Relaxed point defects in Cu2CdSiS4 (Pmn21)

Each is one defect in a periodic cell, named by the atoms that it adds and removes. Nearby atoms may have rearranged, and its site needn't be the most stable one. Unless it was free, the lattice is the bulk crystal's, which may come from another functional.

One interstitial B atom (BCd8Cu16S32Si8, charge +3), loosely relaxed in HSE06:
65
Lattice="7.611 6.4396 -6.2391 7.611 -6.4396 -6.2391 -7.611 6.4396 -6.2391" pbc="T T T"
S 7.594 4.627 -16.636
S 5.377 7.447 -16.478
Cu 5.683 5.327 -15.582
Cu 9.475 4.809 -15.476
S 3.797 8.311 -13.564
S 11.411 1.838 -13.539
S 3.802 1.859 -13.526
S 1.774 5.427 -13.38
S 6.006 5.481 -13.316
S 7.59 2.35 -13.098
Cd 3.935 4.247 -12.823
Cu 5.726 1.134 -12.507
Cu 13.326 1.132 -12.49
Cu 1.862 1.181 -12.458
Cu 9.47 1.177 -12.504
Si 7.65 4.387 -12.522
Cu 1.896 7.59 -12.504
Cu 5.754 7.651 -12.55
S 0.424 4.26 -10.529
B 1.929 3.195 -10.376
S 7.651 4.491 -10.39
S 7.639 -1.901 -10.344
S 5.466 7.506 -10.283
S 5.52 0.953 -10.227
S 9.587 0.992 -10.219
S 2.077 7.561 -10.223
S 1.943 1.404 -10.129
S 3.572 3.975 -10.123
S -2.082 7.406 -10.147
S 11.482 -2.394 -9.988
S 3.863 -2.327 -9.961
Cu 9.606 -1.185 -9.422
Si 3.921 1.936 -9.352
Si 11.268 1.969 -9.448
Si 3.807 8.499 -9.404
Cd -0.048 8.739 -9.384
Cu 5.743 -1.168 -9.277
Cd 7.576 2.216 -9.333
Cu 1.829 5.586 -9.2
Cu 6.162 5.679 -9.243
Cu -2.292 5.346 -9.132
Cd -1.032 2.759 -8.996
S 3.887 1.852 -7.266
S 1.76 -1.074 -7.065
S 5.938 5.401 -7.054
S 7.603 -4.169 -6.956
S 5.982 -1.048 -6.977
S -5.871 5.439 -7.029
S -1.671 5.363 -6.992
S 1.746 5.409 -6.982
S 0.087 2.356 -6.835
S 7.633 2.357 -6.831
Si 7.722 -2.127 -6.511
Cd 3.854 -2.299 -6.314
Cu 1.953 1.09 -6.288
Cd 3.851 4.192 -6.267
Si 7.652 4.403 -6.273
Cu 5.797 1.127 -6.182
Cd -3.831 4.157 -6.248
Si 0.054 4.379 -6.21
S 2.125 0.992 -3.997
S 3.772 -2.406 -3.784
Cd 0.013 2.173 -3.26
Si 3.805 2 -3.181
Cu 1.934 -1.131 -3.093

One interstitial B atom (BCd8Cu16S32Si8, charge +2, atomic moments summing to 0.5 μB), loosely relaxed in HSE06:
65
Lattice="7.611 6.4396 -6.2391 7.611 -6.4396 -6.2391 -7.611 6.4396 -6.2391" pbc="T T T"
S 7.589 4.68 -16.651
S 5.421 7.405 -16.485
Cu 5.648 5.26 -15.557
Cu 9.475 4.829 -15.487
S 3.817 8.323 -13.554
S 3.835 1.823 -13.542
S 11.394 1.865 -13.538
S 1.693 5.473 -13.419
S 5.851 5.366 -13.273
S 7.586 2.33 -13.096
Cu 1.859 1.104 -12.614
Cd 3.7 4.158 -12.617
Cu 1.887 7.624 -12.551
Cu 5.734 1.127 -12.456
Cu 13.31 1.129 -12.519
Cu 9.473 1.164 -12.491
Si 7.565 4.366 -12.513
Cu 5.708 7.549 -12.528
B 2.114 3.396 -10.637
S 0.466 4.323 -10.49
S 7.615 4.509 -10.388
S 7.626 -1.903 -10.345
S 2.061 1.538 -10.305
S 2.081 7.642 -10.267
S 5.533 1.002 -10.169
S 9.684 1.031 -10.215
S -2.039 7.422 -10.165
S 5.473 7.534 -10.248
S 11.445 -2.416 -10.003
S 3.867 -2.288 -9.965
S 3.712 4.093 -9.856
Cu 9.595 -1.156 -9.447
Si 11.373 2.026 -9.428
Si 3.81 8.541 -9.402
Cd -0.054 8.797 -9.38
Cu 5.75 -1.134 -9.264
Si 3.93 2.02 -9.302
Cd 7.637 2.218 -9.349
Cu 5.992 5.586 -9.286
Cd -0.381 2.218 -9.186
Cu -2.124 5.347 -9.186
Cu 1.625 5.808 -9.13
S 3.836 1.786 -7.224
S 1.653 -1.063 -7.076
S -5.894 5.369 -7.081
S 5.896 5.394 -7.06
S 5.928 -1.071 -6.965
S -1.684 5.381 -6.995
S 1.708 5.385 -6.966
S 7.599 -4.143 -6.918
S 0.024 2.313 -6.774
S 7.592 2.354 -6.837
Si 7.691 -2.093 -6.431
Cd 3.766 -2.272 -6.296
Cd 3.827 4.137 -6.288
Cd -3.813 4.171 -6.261
Si 7.616 4.399 -6.288
Cu 1.895 1.081 -6.234
Cu 5.776 1.106 -6.195
Si -0.001 4.369 -6.215
S 2.133 0.972 -3.962
S 3.842 -2.372 -3.773
Si 3.832 1.981 -3.18
Cd 0.034 2.184 -3.212
Cu 1.945 -1.194 -3.139

One interstitial B atom (BCd8Cu16S32Si8, charge +1), loosely relaxed in HSE06:
65
Lattice="7.611 6.4396 -6.2391 7.611 -6.4396 -6.2391 -7.611 6.4396 -6.2391" pbc="T T T"
S 7.639 4.637 -16.677
S 5.4 7.455 -16.514
Cu 5.693 5.291 -15.639
Cu 9.501 4.795 -15.49
S 3.829 1.932 -13.557
S 3.802 8.342 -13.557
S 11.421 1.861 -13.538
S 1.882 5.429 -13.472
S 6.038 5.453 -13.368
S 7.606 2.364 -13.107
Cu 1.843 1.124 -12.696
Si 0.352 4.208 -12.657
Cd 3.931 4.268 -12.597
Cu 5.718 1.213 -12.456
Cu 9.492 1.185 -12.512
Cu 13.389 1.182 -12.532
Si 7.694 4.402 -12.532
Cu 1.892 7.557 -12.498
Cu 5.664 7.563 -12.527
B 0.889 3.662 -10.805
S 1.786 1.923 -10.495
S 7.617 -1.731 -10.378
S 7.674 4.548 -10.416
S 5.299 1.053 -10.211
S 9.654 1.131 -10.226
S -2.064 7.531 -10.24
S 2.062 7.462 -10.197
S 5.476 7.471 -10.23
S 11.454 -2.339 -10.036
S 3.92 4.327 -10.02
S 3.891 -2.364 -9.946
Cu 9.62 -1.062 -9.504
Si 3.743 2.296 -9.485
S -0.15 4.237 -9.519
Si 11.363 2.096 -9.435
Cd 7.482 2.228 -9.421
Cu 1.879 5.152 -9.398
Si 3.793 8.448 -9.415
Cd -0.001 8.733 -9.408
Cu 5.842 5.388 -9.342
Cu -2.041 5.452 -9.307
Cu 5.738 -1.073 -9.195
Cd -0.297 1.69 -8.835
S 3.804 1.931 -7.395
S 7.609 -4.177 -7.181
S 1.825 -1.084 -7.073
S -5.825 5.37 -7.072
S 5.965 5.417 -7.068
S 1.752 5.439 -7.041
S -1.712 5.466 -6.984
S 6.163 -1.094 -6.904
S 7.635 2.35 -6.883
S 0.052 2.335 -6.46
Cd 4.015 -2.279 -6.287
Cu 2.016 1.082 -6.294
Cu 5.751 1.129 -6.31
Cd 3.862 4.213 -6.304
Si 7.667 4.397 -6.328
Cd -3.752 4.178 -6.237
Si 0.022 4.481 -6.248
S 2.173 1.017 -3.983
S 3.832 -2.305 -3.761
Cd 0.025 2.286 -3.447
Si 3.836 2.067 -3.201
Cu 1.961 -1.12 -3.122

One interstitial B atom (BCd8Cu16S32Si8, atomic moments summing to 0.7 μB), loosely relaxed in HSE06:
65
Lattice="7.611 6.4396 -6.2391 7.611 -6.4396 -6.2391 -7.611 6.4396 -6.2391" pbc="T T T"
S 7.641 4.633 -16.676
S 5.544 7.442 -16.435
Cu 5.7 5.275 -15.604
S 3.805 1.868 -13.521
S 11.476 1.87 -13.527
S 3.828 8.259 -13.539
S 5.941 5.349 -13.31
S 1.708 5.361 -13.294
S 7.638 2.299 -13.102
Cu 1.908 1.083 -12.482
Cu 5.737 1.094 -12.539
Cu 9.546 1.096 -12.544
Cu 13.375 1.086 -12.487
Cd 3.813 4.178 -12.534
Si 7.639 4.344 -12.522
Cu 1.909 7.542 -12.47
Cu 5.753 7.528 -12.507
B 0.033 4.304 -10.587
S 7.645 -1.914 -10.375
S 7.64 4.55 -10.401
S 2.128 1.002 -10.192
S 5.557 1.04 -10.224
S 9.729 1.043 -10.227
S 5.536 7.457 -10.214
S -2.142 7.611 -10.187
S 2.197 7.639 -10.202
S 3.818 4.036 -9.978
S 3.906 -2.28 -9.947
S 11.38 -2.291 -9.947
S 0.045 5.861 -9.872
Cu 1.97 -1.163 -9.364
Si 3.84 1.979 -9.414
Si 11.446 1.985 -9.416
Cd 7.643 2.244 -9.378
Cd 0.026 2.301 -9.408
Cu 5.698 5.286 -9.38
Si 3.895 8.546 -9.408
Cd 0.025 8.801 -9.399
Cu 5.773 -1.088 -9.338
Cu 9.518 -1.087 -9.337
Cu -1.785 4.806 -9.279
Cu 1.824 4.735 -9.247
S 3.847 1.812 -7.296
S 1.726 -1.089 -7.069
S 5.963 -1.079 -7.057
S -5.87 5.349 -7.088
S 5.929 5.35 -7.09
S 7.642 -4.209 -6.967
S -1.707 5.318 -7.006
S 1.768 5.314 -6.999
S 7.638 2.311 -6.855
S 0.028 2.297 -6.845
Cd 3.854 -2.261 -6.301
Si 7.641 -2.191 -6.322
Cu 1.917 1.09 -6.268
Si 7.641 4.364 -6.308
Cu 5.763 1.096 -6.217
Cd -3.827 4.104 -6.22
Cd 3.89 4.098 -6.22
Si 0.029 4.337 -6.246
S 2.131 1.016 -3.975
S 3.85 -2.397 -3.746
Si 3.772 2.097 -3.162
Cd 0.027 2.183 -3.229
Cu 1.969 -1.155 -3.139

One interstitial B atom (BCd8Cu16S32Si8, charge -1), relaxed in HSE06:
65
Lattice="7.611 6.4396 -6.2391 7.611 -6.4396 -6.2391 -7.611 6.4396 -6.2391" pbc="T T T"
S 7.641 4.605 -16.668
S 5.55 7.433 -16.424
Cu 5.7 5.269 -15.605
S 3.832 8.265 -13.551
S 3.806 1.867 -13.518
S 11.475 1.867 -13.524
S 5.935 5.33 -13.309
S 1.702 5.367 -13.304
S 7.642 2.289 -13.108
Cu 5.743 1.068 -12.553
Cu 9.542 1.065 -12.558
Cu 1.906 1.086 -12.473
Cu 13.377 1.09 -12.476
Cd 3.785 4.179 -12.523
Si 7.639 4.331 -12.524
Cu 5.729 7.502 -12.497
Cu 1.905 7.552 -12.503
B 0.03 4.308 -10.545
S 7.643 -1.91 -10.362
S 7.64 4.553 -10.403
S 2.13 0.986 -10.185
S 5.558 1.055 -10.235
S 9.734 1.052 -10.238
S 5.556 7.454 -10.198
S -2.174 7.649 -10.22
S 2.233 7.677 -10.241
S 3.804 4.047 -9.979
S 0.047 5.971 -9.97
S 3.924 -2.272 -9.938
S 11.366 -2.281 -9.939
Cu 1.973 -1.175 -9.365
Si 3.828 1.986 -9.43
Si 11.462 1.989 -9.431
Cd 7.647 2.241 -9.392
Cd 0.032 2.384 -9.364
Cu 5.69 5.274 -9.373
Si 3.912 8.549 -9.408
Cd 0.029 8.742 -9.413
Cu 5.776 -1.069 -9.341
Cu 9.512 -1.073 -9.339
Cu 1.776 4.705 -9.266
Cu -1.744 4.795 -9.3
S 3.841 1.818 -7.309
S 1.729 -1.105 -7.07
S 5.962 -1.07 -7.067
S -5.869 5.346 -7.082
S 5.926 5.347 -7.08
S -1.695 5.289 -7.012
S 1.755 5.28 -7.008
S 7.642 -4.194 -6.942
S 7.636 2.316 -6.869
S 0.024 2.251 -6.78
Cd 3.876 -2.26 -6.294
Si 7.635 -2.165 -6.266
Cu 1.935 1.071 -6.26
Si 7.64 4.362 -6.302
Cu 5.763 1.108 -6.244
Cd -3.813 4.103 -6.216
Cd 3.873 4.096 -6.216
Si 0.027 4.303 -6.233
S 2.114 1.016 -3.96
S 3.864 -2.389 -3.747
Si 3.758 2.104 -3.161
Cd 0.029 2.2 -3.193
Cu 1.98 -1.165 -3.136

One interstitial B atom (BCd8Cu16S32Si8, charge -2, atomic moments summing to 0.5 μB), relaxed in HSE06:
65
Lattice="7.611 6.4396 -6.2391 7.611 -6.4396 -6.2391 -7.611 6.4396 -6.2391" pbc="T T T"
S 7.642 4.556 -16.652
S 5.53 7.413 -16.438
Cu 5.697 5.257 -15.613
S 3.835 8.268 -13.564
S 3.807 1.887 -13.531
S 11.474 1.891 -13.534
S 5.926 5.314 -13.313
S 1.682 5.375 -13.296
S 7.641 2.281 -13.111
Cu 5.737 1.044 -12.578
Cu 9.545 1.041 -12.585
Cu 1.912 1.093 -12.483
Cu 13.368 1.096 -12.483
Cd 3.74 4.192 -12.499
Si 7.64 4.327 -12.537
Cu 5.716 7.484 -12.493
Cu 1.902 7.559 -12.524
Si 0.026 4.256 -12.418
B 0.022 4.263 -10.509
S 7.645 -1.89 -10.366
S 7.639 4.566 -10.417
S 5.558 1.071 -10.251
S 9.729 1.069 -10.253
S -2.224 7.686 -10.255
S 2.284 7.726 -10.276
S 2.143 0.97 -10.201
S 5.576 7.467 -10.188
S 3.826 4.066 -9.966
S 0.058 6.001 -9.97
S 3.966 -2.231 -9.931
S 11.328 -2.245 -9.934
Cu 1.98 -1.184 -9.373
Si 3.82 2 -9.446
Si 11.464 2.005 -9.447
Cd 7.645 2.255 -9.409
Cu 5.701 5.284 -9.363
Cd 0.025 8.642 -9.427
Si 3.935 8.588 -9.419
Cu 5.808 -1.028 -9.316
Cu 9.488 -1.035 -9.317
Cd 0.026 2.385 -9.32
Cu 1.738 4.623 -9.283
Cu -1.684 4.672 -9.298
S 3.832 1.821 -7.324
S 1.74 -1.123 -7.074
S 5.986 -1.06 -7.058
S -5.869 5.342 -7.068
S 5.926 5.344 -7.067
S -1.691 5.265 -7.033
S 1.754 5.258 -7.032
S 7.639 -4.196 -6.933
S 7.634 2.32 -6.885
S 0.024 2.234 -6.738
Cd 3.926 -2.244 -6.262
Cu 1.942 1.052 -6.259
Cu 5.759 1.118 -6.266
Si 7.64 4.357 -6.289
Cd -3.803 4.095 -6.204
Cd 3.865 4.09 -6.208
Si 0.03 4.298 -6.235
S 2.091 1.028 -3.951
S 3.843 -2.368 -3.728
Si 3.736 2.136 -3.178
Cd 0.028 2.234 -3.174
Cu 1.964 -1.155 -3.125

One interstitial B atom (BCd8Cu16S32Si8, charge -3), relaxed in HSE06:
65
Lattice="7.611 6.4396 -6.2391 7.611 -6.4396 -6.2391 -7.611 6.4396 -6.2391" pbc="T T T"
S 7.484 4.443 -16.65
S 5.598 7.546 -16.286
Si 3.872 8.54 -15.588
Cu 5.646 5.343 -15.526
S 3.783 1.819 -13.633
S 11.424 1.788 -13.48
S 3.815 8.551 -13.467
S 1.651 5.428 -13.324
S 5.732 5.278 -13.234
S 7.617 2.356 -13.104
Si 7.514 4.426 -12.581
Cu 5.649 7.482 -12.552
Cu 1.956 7.598 -12.515
Cu 9.468 1.136 -12.442
Cu 5.677 1.256 -12.441
Cu 1.71 1.545 -12.401
Cu 13.333 1.154 -12.321
Cd 2.982 3.743 -11.849
S 2.566 0.064 -10.848
S 7.696 4.561 -10.464
S 7.567 -1.76 -10.395
B 2.343 1.855 -10.408
S -0.051 4.727 -10.441
S 9.789 1.08 -10.153
S -2.103 7.504 -10.222
S 2.168 7.465 -10.207
S 5.61 7.523 -10.218
S 5.578 1.227 -10.134
S 11.396 -2.307 -10.025
S 3.839 -2.452 -9.861
S 4.074 4.464 -9.597
Cu 9.541 -1.123 -9.355
Cu 5.624 -0.978 -9.396
Cd 0.381 2.234 -9.438
Si 3.859 2.35 -9.372
Cu 1.93 5.291 -9.378
Si 3.886 8.404 -9.371
Cd 0.046 8.606 -9.385
Cu 1.791 -1.396 -9.321
Cd 7.691 2.296 -9.348
Cu -1.95 5.354 -9.33
Cu 6.044 5.51 -9.246
S -6.04 5.247 -7.336
S 3.815 1.9 -7.245
S 1.624 -1.008 -7.118
S 5.794 -0.99 -7.091
S 1.646 5.408 -7.059
S -1.707 5.494 -7.057
S 5.932 5.445 -6.963
S 7.429 -3.984 -6.941
S 7.593 2.282 -6.826
S -0.101 2.387 -6.834
Cd 3.712 -2.275 -6.373
Si 7.516 -1.938 -6.299
Cu 1.833 1.206 -6.34
Cd 3.791 4.213 -6.323
Si 7.611 4.343 -6.302
Si -0.058 4.417 -6.273
Cu 5.698 1.159 -6.242
Cd -3.903 4.59 -6.136
S 2.107 1.097 -4.036
S 3.882 -2.335 -3.831
Cu 2.032 -1.114 -3.338
Si 3.819 2.081 -3.201
Cd 0.063 2.353 -3.209
